Relaxed structures from a DFT study of Al(CH3CH(CH2)CH3)3 adsorbed on Al/Rh-terminated RhAl(110)

They can include metastable forms and reference structures, such as a clean host or a free molecule. Learned potentials proposed many of the starting structures, and made any amorphous part.

A slab (Al57C12H27Rh56), relaxed in rev-vdW-DF2 with the first 56 atoms held:
152
Lattice="14.6469 0 0 -4.8823 12.0831 0 0 0 25" pbc="T T F"
Al 3.662 0 6
Al 10.985 0 6
Rh 1.221 0.863 6
Rh 8.544 0.863 6
Al 6.103 1.726 6
Al 13.426 1.726 6
Rh 3.662 2.589 6
Rh 10.985 2.589 6
Al 1.221 3.452 6
Al 8.544 3.452 6
Rh -1.221 4.315 6
Rh 6.103 4.315 6
Al 3.662 5.178 6
Al 10.985 5.178 6
Rh 1.221 6.042 6
Rh 8.544 6.042 6
Al -1.221 6.905 6
Al 6.103 6.905 6
Rh 3.662 7.768 6
Rh 10.985 7.768 6
Al 1.221 8.631 6
Al 8.544 8.631 6
Rh -1.221 9.494 6
Rh 6.103 9.494 6
Al -3.662 10.357 6
Al 3.662 10.357 6
Rh 1.221 11.22 6
Rh 8.544 11.22 6
Al 0 0 8.114
Al 7.323 0 8.114
Rh 4.882 0.863 8.114
Rh 12.206 0.863 8.114
Al 2.441 1.726 8.114
Al 9.765 1.726 8.114
Rh 0 2.589 8.114
Rh 7.323 2.589 8.114
Al 4.882 3.452 8.114
Al 12.206 3.452 8.114
Rh 2.441 4.315 8.114
Rh 9.765 4.315 8.114
Al 0 5.178 8.114
Al 7.323 5.178 8.114
Rh -2.441 6.042 8.114
Rh 4.882 6.042 8.114
Al 2.441 6.905 8.114
Al 9.765 6.905 8.114
Rh 0 7.768 8.114
Rh 7.323 7.768 8.114
Al -2.441 8.631 8.114
Al 4.882 8.631 8.114
Rh 2.441 9.494 8.114
Rh 9.765 9.494 8.114
Al 0 10.357 8.114
Al 7.323 10.357 8.114
Rh -2.441 11.22 8.114
Rh 4.882 11.22 8.114
Al 3.666 0.001 10.243
Al 10.988 -0.001 10.235
Rh 1.227 0.854 10.186
Rh 8.542 0.865 10.175
Al 6.105 1.724 10.235
Al 13.423 1.724 10.24
Rh 3.663 2.59 10.179
Rh 10.978 2.599 10.181
Al 1.22 3.452 10.239
Al 8.543 3.452 10.238
Rh -1.216 4.311 10.178
Rh 6.096 4.317 10.181
Al 3.661 5.181 10.246
Al 10.988 5.182 10.236
Rh 1.221 6.039 10.181
Rh 8.543 6.049 10.186
Al -1.222 6.903 10.238
Al 6.092 6.897 10.24
Rh 3.665 7.765 10.186
Rh 10.966 7.794 10.184
Al 1.219 8.629 10.238
Rh -1.228 9.501 10.189
Rh 6.12 9.476 10.185
Al 3.668 10.358 10.236
Rh 1.221 11.22 10.179
Rh 8.554 11.2 10.184
Al 8.552 8.639 10.285
Al -3.664 10.358 10.269
Rh 4.896 0.866 12.244
Rh 12.201 0.85 12.236
Rh 0.008 2.583 12.247
Rh 7.318 2.586 12.24
Rh 2.44 4.318 12.247
Rh -2.439 6.039 12.234
Rh -0.002 7.766 12.245
Rh 2.45 9.489 12.239
Rh 4.888 11.221 12.236
Rh 9.77 4.311 12.259
Al 7.313 5.168 12.35
Rh 4.878 6.052 12.269
Rh 7.308 7.74 12.332
Rh -2.429 11.226 12.272
Al 14.617 0.009 12.389
Al 2.446 1.742 12.389
Al 9.767 1.715 12.403
Al 4.883 3.449 12.411
Al 12.223 3.434 12.399
Al -0.005 5.176 12.428
Al 2.424 6.91 12.406
Al 9.772 6.931 12.381
Al -2.429 8.602 12.402
Al 4.897 8.644 12.407
Rh 9.821 9.519 12.41
Al 0.025 10.346 12.395
Al 7.321 10.343 12.413
Al 2.451 12.08 12.42
H 9.569 4.606 14.251
H -2.32 11.116 14.303
C 9.716 9.954 14.579
Al 7.594 7.223 14.728
H 4.479 6.58 14.813
H 9.222 10.922 14.796
H 8.988 9.196 14.918
H 4.936 9.278 14.91
H 10.223 6.906 15.014
H -3.133 8.925 15.222
C -2.749 11.037 15.342
H 7.399 4.355 15.449
C 9.523 4.895 15.362
C 9.323 6.411 15.434
H 11.696 4.981 15.475
C -3.69 9.849 15.475
H -3.265 11.988 15.553
H 11.017 3.368 15.835
H 8.504 3.028 15.857
C 4.244 6.673 15.894
C 8.353 4.114 15.952
C 10.858 4.452 15.958
H 3.157 6.833 15.979
C 4.649 9.178 15.972
H 3.563 9.352 16.032
H -1.875 10.953 16.006
H 4.485 5.704 16.36
C 6.551 7.563 16.402
H 9.316 6.696 16.506
C 5.044 7.812 16.528
H 5.16 9.992 16.51
H 7.112 8.383 16.897
C 10.513 9.737 16.945
H 8.236 4.353 17.023
H 10.887 4.684 17.036
H 6.821 6.655 16.98
H 9.866 8.862 17.1
H 9.949 10.635 17.246
H 4.787 7.821 17.607
H -3.265 9.64 17.615

A slab (Al57C12H27Rh56), relaxed in rev-vdW-DF2 with the first 56 atoms held:
152
Lattice="14.6469 0 0 -4.8823 12.0831 0 0 0 25" pbc="T T F"
Al 3.662 0 6
Al 10.985 0 6
Rh 1.221 0.863 6
Rh 8.544 0.863 6
Al 6.103 1.726 6
Al 13.426 1.726 6
Rh 3.662 2.589 6
Rh 10.985 2.589 6
Al 1.221 3.452 6
Al 8.544 3.452 6
Rh -1.221 4.315 6
Rh 6.103 4.315 6
Al 3.662 5.178 6
Al 10.985 5.178 6
Rh 1.221 6.042 6
Rh 8.544 6.042 6
Al -1.221 6.905 6
Al 6.103 6.905 6
Rh 3.662 7.768 6
Rh 10.985 7.768 6
Al 1.221 8.631 6
Al 8.544 8.631 6
Rh -1.221 9.494 6
Rh 6.103 9.494 6
Al -3.662 10.357 6
Al 3.662 10.357 6
Rh 1.221 11.22 6
Rh 8.544 11.22 6
Al 0 0 8.114
Al 7.323 0 8.114
Rh 4.882 0.863 8.114
Rh 12.206 0.863 8.114
Al 2.441 1.726 8.114
Al 9.765 1.726 8.114
Rh 0 2.589 8.114
Rh 7.323 2.589 8.114
Al 4.882 3.452 8.114
Al 12.206 3.452 8.114
Rh 2.441 4.315 8.114
Rh 9.765 4.315 8.114
Al 0 5.178 8.114
Al 7.323 5.178 8.114
Rh -2.441 6.042 8.114
Rh 4.882 6.042 8.114
Al 2.441 6.905 8.114
Al 9.765 6.905 8.114
Rh 0 7.768 8.114
Rh 7.323 7.768 8.114
Al -2.441 8.631 8.114
Al 4.882 8.631 8.114
Rh 2.441 9.494 8.114
Rh 9.765 9.494 8.114
Al 0 10.357 8.114
Al 7.323 10.357 8.114
Rh -2.441 11.22 8.114
Rh 4.882 11.22 8.114
Al 3.663 0.001 10.236
Al 10.984 0.001 10.236
Rh 1.223 0.865 10.177
Rh 8.542 0.863 10.18
Al 6.101 1.72 10.239
Al 13.43 1.728 10.237
Rh 3.661 2.59 10.179
Rh 10.991 2.582 10.178
Al 8.542 3.443 10.232
Al 1.222 3.454 10.238
Rh -1.224 4.326 10.186
Rh 6.098 4.321 10.184
Al 3.66 5.175 10.243
Al 10.984 5.172 10.235
Rh 1.223 6.042 10.178
Rh 8.528 6.069 10.206
Al -1.214 6.908 10.234
Rh 3.663 7.758 10.18
Rh 10.985 7.768 10.194
Al 1.219 8.632 10.235
Rh -1.22 9.494 10.175
Rh 6.121 9.47 10.196
Al -3.661 10.359 10.233
Al 3.655 10.364 10.234
Rh 1.218 11.217 10.181
Rh 8.552 11.212 10.186
Al 6.105 6.905 10.256
Al 8.544 8.632 10.277
Rh 4.879 0.854 12.245
Rh 12.21 0.862 12.246
Rh 0.006 2.594 12.243
Rh 7.319 2.574 12.246
Rh 2.442 4.311 12.246
Rh 9.764 4.291 12.226
Rh 0.003 7.773 12.24
Rh 2.427 9.496 12.243
Rh -2.448 11.222 12.237
Rh 4.882 11.22 12.236
Rh -2.425 6.033 12.258
Rh 4.884 6.041 12.263
Al 4.822 8.673 12.331
Rh 9.757 9.473 12.305
Al 0.01 0.016 12.388
Al 2.444 1.727 12.425
Al 9.759 1.714 12.43
Al 4.881 3.424 12.405
Al 12.214 3.435 12.402
Al 7.34 5.124 12.371
Al 0.019 5.173 12.413
Al 2.423 6.906 12.407
Al 9.789 6.868 12.388
Rh 7.325 7.743 12.395
Al -2.424 8.655 12.368
Al -0.001 10.36 12.431
Al 7.316 10.383 12.377
Al 2.439 12.076 12.437
H 6.252 7.676 14.01
H 11.877 6.377 14.191
H 5.019 5.859 14.513
Al 8.945 8.328 14.653
C 6.981 7.818 14.892
H 9.55 5.738 14.971
H 7.885 11.308 14.973
H 10.432 10.403 15.176
H 0.136 0.665 15.276
C 11.538 6.51 15.287
C 10.023 6.69 15.283
H -2.604 8.641 15.252
H 6.518 8.729 15.319
H 7.336 5.752 15.467
H 11.464 4.348 15.566
C 5.226 6.104 15.587
C 9.508 10.01 15.635
C 6.667 6.581 15.767
H -1.266 7.577 15.759
C -2.356 7.725 15.814
H -1.585 5.069 15.91
H 4.506 6.884 15.884
C 8.516 11.159 15.88
C 11.975 5.226 15.993
C 14.129 0.402 16.123
H 5.012 5.187 16.159
H 13.419 1.234 16.266
H 9.721 6.813 16.348
H 9.835 9.594 16.613
H -2.626 7.908 16.868
H 7.017 9.929 16.914
H 0.118 0.329 17.021
C 7.569 10.87 17.047
H 11.716 5.279 17.064
C 6.919 6.891 17.248
H 6.832 11.679 17.168
H 7.937 7.265 17.427
H 6.215 7.66 17.603
H 6.775 5.991 17.865
H 8.139 10.789 17.988

A slab (Al57C12H27Rh56), relaxed in rev-vdW-DF2 with the first 56 atoms held:
152
Lattice="14.6469 0 0 -4.8823 12.0831 0 0 0 25" pbc="T T F"
Al 3.662 0 6
Al 10.985 0 6
Rh 1.221 0.863 6
Rh 8.544 0.863 6
Al 6.103 1.726 6
Al 13.426 1.726 6
Rh 3.662 2.589 6
Rh 10.985 2.589 6
Al 1.221 3.452 6
Al 8.544 3.452 6
Rh -1.221 4.315 6
Rh 6.103 4.315 6
Al 3.662 5.178 6
Al 10.985 5.178 6
Rh 1.221 6.042 6
Rh 8.544 6.042 6
Al -1.221 6.905 6
Al 6.103 6.905 6
Rh 3.662 7.768 6
Rh 10.985 7.768 6
Al 1.221 8.631 6
Al 8.544 8.631 6
Rh -1.221 9.494 6
Rh 6.103 9.494 6
Al -3.662 10.357 6
Al 3.662 10.357 6
Rh 1.221 11.22 6
Rh 8.544 11.22 6
Al 0 0 8.114
Al 7.323 0 8.114
Rh 4.882 0.863 8.114
Rh 12.206 0.863 8.114
Al 2.441 1.726 8.114
Al 9.765 1.726 8.114
Rh 0 2.589 8.114
Rh 7.323 2.589 8.114
Al 4.882 3.452 8.114
Al 12.206 3.452 8.114
Rh 2.441 4.315 8.114
Rh 9.765 4.315 8.114
Al 0 5.178 8.114
Al 7.323 5.178 8.114
Rh -2.441 6.042 8.114
Rh 4.882 6.042 8.114
Al 2.441 6.905 8.114
Al 9.765 6.905 8.114
Rh 0 7.768 8.114
Rh 7.323 7.768 8.114
Al -2.441 8.631 8.114
Al 4.882 8.631 8.114
Rh 2.441 9.494 8.114
Rh 9.765 9.494 8.114
Al 0 10.357 8.114
Al 7.323 10.357 8.114
Rh -2.441 11.22 8.114
Rh 4.882 11.22 8.114
Al 3.657 -0.001 10.237
Al 10.986 0.004 10.241
Rh 1.219 0.864 10.181
Rh 8.537 0.873 10.189
Al 6.098 1.72 10.24
Al 13.423 1.728 10.241
Rh 3.659 2.59 10.18
Rh 10.98 2.598 10.182
Al 1.217 3.45 10.242
Rh -1.23 4.327 10.191
Rh 6.107 4.303 10.182
Al 3.658 5.179 10.239
Al 10.986 5.173 10.25
Rh 1.223 6.041 10.182
Rh 8.538 6.049 10.177
Al -1.214 6.905 10.24
Al 6.102 6.906 10.245
Rh 3.663 7.767 10.183
Rh 10.996 7.762 10.178
Al 1.224 8.63 10.238
Al 8.544 8.634 10.246
Rh -1.217 9.494 10.176
Rh 6.111 9.483 10.194
Al -3.66 10.363 10.237
Al 3.663 10.357 10.241
Rh 1.218 11.217 10.179
Rh 8.546 11.219 10.181
Al 8.549 3.448 10.251
Rh 4.871 0.856 12.239
Rh 12.21 0.865 12.246
Rh -0.01 2.593 12.246
Rh 2.439 4.314 12.249
Rh 4.885 6.032 12.239
Rh 0.01 7.771 12.242
Rh 2.438 9.49 12.248
Rh 9.778 9.491 12.239
Rh -2.441 11.226 12.248
Rh 4.881 11.231 12.243
Rh 7.317 2.575 12.278
Rh 9.745 4.335 12.299
Al 7.327 5.157 12.345
Rh -2.431 6.041 12.277
Al 9.782 6.895 12.329
Rh 7.312 7.789 12.287
Al 0.004 0.005 12.429
Al 2.426 1.726 12.428
Al 9.786 1.742 12.43
Al 12.184 3.444 12.439
Al 4.859 3.451 12.392
Al 0.014 5.168 12.402
Al 2.446 6.902 12.429
Al 4.864 8.644 12.414
Al -2.429 8.656 12.377
Al -0.003 10.356 12.424
Al 7.324 10.38 12.41
Al 2.443 12.059 12.386
H 8.099 7.207 14.198
H 7.237 2.485 14.255
H -2.514 6.228 14.257
H 6.851 6.079 14.844
Al 9.229 4.922 14.947
C 7.862 6.49 15.058
H 10.625 7.959 15.225
H 8.143 0.474 15.42
C 7.301 2.492 15.412
C 12.032 6.29 15.409
H -2.321 8.458 15.415
H 7.028 9.139 15.367
H 6.354 0.517 15.472
H 5.98 4.238 15.511
H -0.485 6.773 15.541
H 5.132 2.671 15.575
H 9.443 2.505 15.653
H -0.852 5.027 15.662
C -3.07 7.709 15.723
C 7.274 1.02 15.822
C 8.591 3.201 15.793
H 11.495 4.237 15.791
C 11.019 5.238 15.827
C 6.042 3.207 15.891
C -1.203 6.035 15.938
H 5.751 8.078 16.011
C 6.761 8.476 16.207
C 7.772 7.332 16.34
H 8.766 7.779 16.526
H 11.424 7.82 16.81
H 7.311 0.937 16.921
H 8.563 3.408 16.883
H 10.769 5.406 16.897
H 6.037 3.257 16.993
H -1.195 6.103 17.038
H 6.717 9.086 17.123
H 6.436 5.973 17.402
C 7.42 6.449 17.544
H 8.16 5.649 17.697
H 7.374 7.049 18.465

A slab (Al57C12H27Rh56), relaxed in rev-vdW-DF2 with the first 56 atoms held:
152
Lattice="14.6469 0 0 -4.8823 12.0831 0 0 0 25" pbc="T T F"
Al 3.662 0 6
Al 10.985 0 6
Rh 1.221 0.863 6
Rh 8.544 0.863 6
Al 6.103 1.726 6
Al 13.426 1.726 6
Rh 3.662 2.589 6
Rh 10.985 2.589 6
Al 1.221 3.452 6
Al 8.544 3.452 6
Rh -1.221 4.315 6
Rh 6.103 4.315 6
Al 3.662 5.178 6
Al 10.985 5.178 6
Rh 1.221 6.042 6
Rh 8.544 6.042 6
Al -1.221 6.905 6
Al 6.103 6.905 6
Rh 3.662 7.768 6
Rh 10.985 7.768 6
Al 1.221 8.631 6
Al 8.544 8.631 6
Rh -1.221 9.494 6
Rh 6.103 9.494 6
Al -3.662 10.357 6
Al 3.662 10.357 6
Rh 1.221 11.22 6
Rh 8.544 11.22 6
Al 0 0 8.114
Al 7.323 0 8.114
Rh 4.882 0.863 8.114
Rh 12.206 0.863 8.114
Al 2.441 1.726 8.114
Al 9.765 1.726 8.114
Rh 0 2.589 8.114
Rh 7.323 2.589 8.114
Al 4.882 3.452 8.114
Al 12.206 3.452 8.114
Rh 2.441 4.315 8.114
Rh 9.765 4.315 8.114
Al 0 5.178 8.114
Al 7.323 5.178 8.114
Rh -2.441 6.042 8.114
Rh 4.882 6.042 8.114
Al 2.441 6.905 8.114
Al 9.765 6.905 8.114
Rh 0 7.768 8.114
Rh 7.323 7.768 8.114
Al -2.441 8.631 8.114
Al 4.882 8.631 8.114
Rh 2.441 9.494 8.114
Rh 9.765 9.494 8.114
Al 0 10.357 8.114
Al 7.323 10.357 8.114
Rh -2.441 11.22 8.114
Rh 4.882 11.22 8.114
Al 3.667 0.007 10.241
Rh 1.225 0.865 10.181
Rh 8.539 0.878 10.187
Al 13.432 1.727 10.234
Rh 3.663 2.589 10.184
Rh 10.975 2.609 10.189
Al 1.216 3.455 10.241
Rh -1.234 4.325 10.186
Rh 6.112 4.303 10.192
Al 3.657 5.179 10.238
Rh 1.217 6.042 10.183
Rh 8.563 6.02 10.192
Al -1.214 6.907 10.228
Al 6.094 6.91 10.232
Rh 3.652 7.774 10.179
Rh 10.986 7.763 10.182
Al 1.216 8.63 10.242
Al 8.543 8.636 10.235
Rh -1.218 9.495 10.178
Rh 6.098 9.497 10.175
Al -3.656 10.356 10.241
Al 3.659 10.357 10.238
Rh 1.219 11.225 10.181
Rh 8.558 11.21 10.184
Al 6.111 12.072 10.233
Al 6.107 1.732 10.26
Al 8.554 3.462 10.267
Al 10.964 5.161 10.266
Rh 12.221 0.863 12.23
Rh -0.005 2.596 12.246
Rh 2.433 4.321 12.247
Rh 4.863 6.052 12.235
Rh -0.018 7.753 12.25
Rh 7.312 7.784 12.226
Rh 2.43 9.491 12.247
Rh -2.43 11.223 12.242
Rh 4.872 11.216 12.242
Rh 4.889 0.872 12.256
Al 9.829 1.671 12.34
Rh 7.35 2.644 12.306
Rh 12.159 6.023 12.278
Rh 9.771 9.494 12.265
Al 0.011 0.008 12.412
Al 2.436 1.734 12.423
Al 12.189 3.445 12.393
Al 4.869 3.466 12.414
Al -0.017 5.183 12.424
Al 7.277 5.244 12.38
Al 2.432 6.904 12.426
Al 9.723 6.898 12.358
Al -2.427 8.615 12.376
Al 4.873 8.632 12.427
Al -0.002 10.355 12.411
Al 7.311 10.369 12.413
Al 2.444 12.08 12.393
Rh 9.664 4.27 12.511
H 7.89 2.553 14.169
C 8.87 3.16 14.299
H 10.213 8.927 14.301
Al 11.177 5.712 14.549
H 9.584 2.348 14.553
H -1.024 3.646 14.727
H 7.352 5.535 14.862
H 8.923 6.95 15.184
H 11.598 2.298 15.289
H -2.186 8.388 15.311
H 6.439 4.107 15.415
C 10.28 8.603 15.397
C 9.981 7.103 15.461
C 8.588 3.889 15.638
C 7.322 4.734 15.622
H 8.219 9.23 15.73
H 13.083 1.486 15.813
C -1.412 3.666 15.774
H -2.741 10.016 15.772
H 9.446 4.547 15.871
C -2.958 8.941 15.874
C 12.451 2.372 15.983
C 12.348 4.9 15.958
H 9.422 10.518 16.014
C 9.225 9.439 16.125
H -1.662 5.788 16.161
H 0.466 2.819 16.509
H 0.431 4.6 16.483
H 10.055 6.796 16.527
H 7.661 2.158 16.587
H 7.167 5.23 16.593
C -0.174 3.701 16.677
H 9.424 2.255 16.834
C 8.501 2.849 16.766
H 11.73 4.779 16.871
H -2.845 8.668 16.937
H 12.056 2.321 17.012
H 9.225 9.199 17.201
H 8.335 3.339 17.738
H -0.468 3.714 17.739

A slab (Al57C12H27Rh56), relaxed in rev-vdW-DF2 with the first 56 atoms held:
152
Lattice="14.6469 0 0 -4.8823 12.0831 0 0 0 25" pbc="T T F"
Al 3.662 0 6
Al 10.985 0 6
Rh 1.221 0.863 6
Rh 8.544 0.863 6
Al 6.103 1.726 6
Al 13.426 1.726 6
Rh 3.662 2.589 6
Rh 10.985 2.589 6
Al 1.221 3.452 6
Al 8.544 3.452 6
Rh -1.221 4.315 6
Rh 6.103 4.315 6
Al 3.662 5.178 6
Al 10.985 5.178 6
Rh 1.221 6.042 6
Rh 8.544 6.042 6
Al -1.221 6.905 6
Al 6.103 6.905 6
Rh 3.662 7.768 6
Rh 10.985 7.768 6
Al 1.221 8.631 6
Al 8.544 8.631 6
Rh -1.221 9.494 6
Rh 6.103 9.494 6
Al -3.662 10.357 6
Al 3.662 10.357 6
Rh 1.221 11.22 6
Rh 8.544 11.22 6
Al 0 0 8.114
Al 7.323 0 8.114
Rh 4.882 0.863 8.114
Rh 12.206 0.863 8.114
Al 2.441 1.726 8.114
Al 9.765 1.726 8.114
Rh 0 2.589 8.114
Rh 7.323 2.589 8.114
Al 4.882 3.452 8.114
Al 12.206 3.452 8.114
Rh 2.441 4.315 8.114
Rh 9.765 4.315 8.114
Al 0 5.178 8.114
Al 7.323 5.178 8.114
Rh -2.441 6.042 8.114
Rh 4.882 6.042 8.114
Al 2.441 6.905 8.114
Al 9.765 6.905 8.114
Rh 0 7.768 8.114
Rh 7.323 7.768 8.114
Al -2.441 8.631 8.114
Al 4.882 8.631 8.114
Rh 2.441 9.494 8.114
Rh 9.765 9.494 8.114
Al 0 10.357 8.114
Al 7.323 10.357 8.114
Rh -2.441 11.22 8.114
Rh 4.882 11.22 8.114
Al 3.656 0 10.241
Al 10.988 0.005 10.242
Rh 1.221 0.862 10.186
Rh 8.544 0.867 10.186
Al 13.425 1.725 10.24
Rh 3.663 2.584 10.18
Rh 10.968 2.611 10.18
Al 1.22 3.45 10.238
Rh -1.228 4.322 10.189
Rh 6.115 4.306 10.189
Al 3.664 5.175 10.236
Rh 1.217 6.043 10.177
Rh 8.556 6.023 10.177
Al -1.218 6.906 10.247
Al 6.107 6.905 10.235
Rh 3.668 7.755 10.173
Rh 10.989 7.76 10.188
Al 1.22 8.628 10.23
Al 8.541 8.632 10.239
Rh -1.22 9.495 10.181
Rh 6.095 9.508 10.184
Al -3.658 10.361 10.243
Al 3.662 10.35 10.234
Rh 1.21 11.224 10.175
Rh 8.55 11.215 10.181
Al 6.095 1.726 10.253
Al 8.545 3.454 10.267
Al 10.986 5.178 10.266
Rh 12.209 0.861 12.238
Rh 0.003 2.589 12.246
Rh 2.436 4.315 12.233
Rh 4.893 6.035 12.242
Rh 0.013 7.779 12.244
Rh 7.317 7.769 12.234
Rh 2.437 9.469 12.222
Rh 9.775 9.491 12.245
Rh 4.893 0.878 12.313
Rh 7.298 2.549 12.297
Rh -2.436 6.044 12.272
Rh -2.425 11.236 12.254
Rh 4.879 11.218 12.265
Al 2.433 12.034 12.336
Al 0.004 0.005 12.424
Al 2.453 1.729 12.449
Al 9.776 1.743 12.387
Al 4.868 3.448 12.403
Al 12.211 3.429 12.401
Rh 9.774 4.319 12.384
Al 0.013 5.178 12.404
Al 7.33 5.182 12.403
Al 2.449 6.894 12.415
Al 9.729 6.906 12.38
Al 4.881 8.618 12.409
Al -2.426 8.652 12.39
Al 0.006 10.376 12.445
Al 7.334 10.352 12.415
H 11.987 6.061 14.381
H 4.253 11.615 14.351
Al 6.235 1.344 14.479
C 9.654 4.478 14.577
H 4.417 3.864 14.651
H 8.622 4.192 14.831
H 9.552 6.643 14.82
H 10.299 3.663 14.946
H 1.925 10.878 14.954
C 10.021 5.763 15.322
C 2.329 11.838 15.332
H 9.072 1.813 15.358
C 11.523 5.998 15.402
C 3.855 11.741 15.413
H 3.256 1.823 15.541
C 4.554 3.572 15.725
H 3.907 9.585 15.723
H 6.719 3.4 15.843
C 5.828 2.739 15.856
H 2.39 3.331 15.933
H 12.028 5.165 15.917
H 11.773 6.939 15.915
C 9.363 0.935 15.961
H 10.463 0.879 15.971
C 3.317 2.765 16.113
H 5.469 5.51 16.134
H 5.425 10.417 16.16
C 4.326 10.5 16.171
H 3.701 5.486 16.352
H 1.943 11.93 16.371
C 4.624 4.898 16.487
H 8.329 5.635 16.703
C 9.425 5.723 16.74
H 5.845 2.239 16.845
H 9.018 1.121 16.993
H 3.354 2.499 17.183
H 3.996 10.544 17.222
H 9.817 4.856 17.297
H 9.677 6.635 17.303
H 4.761 4.718 17.566
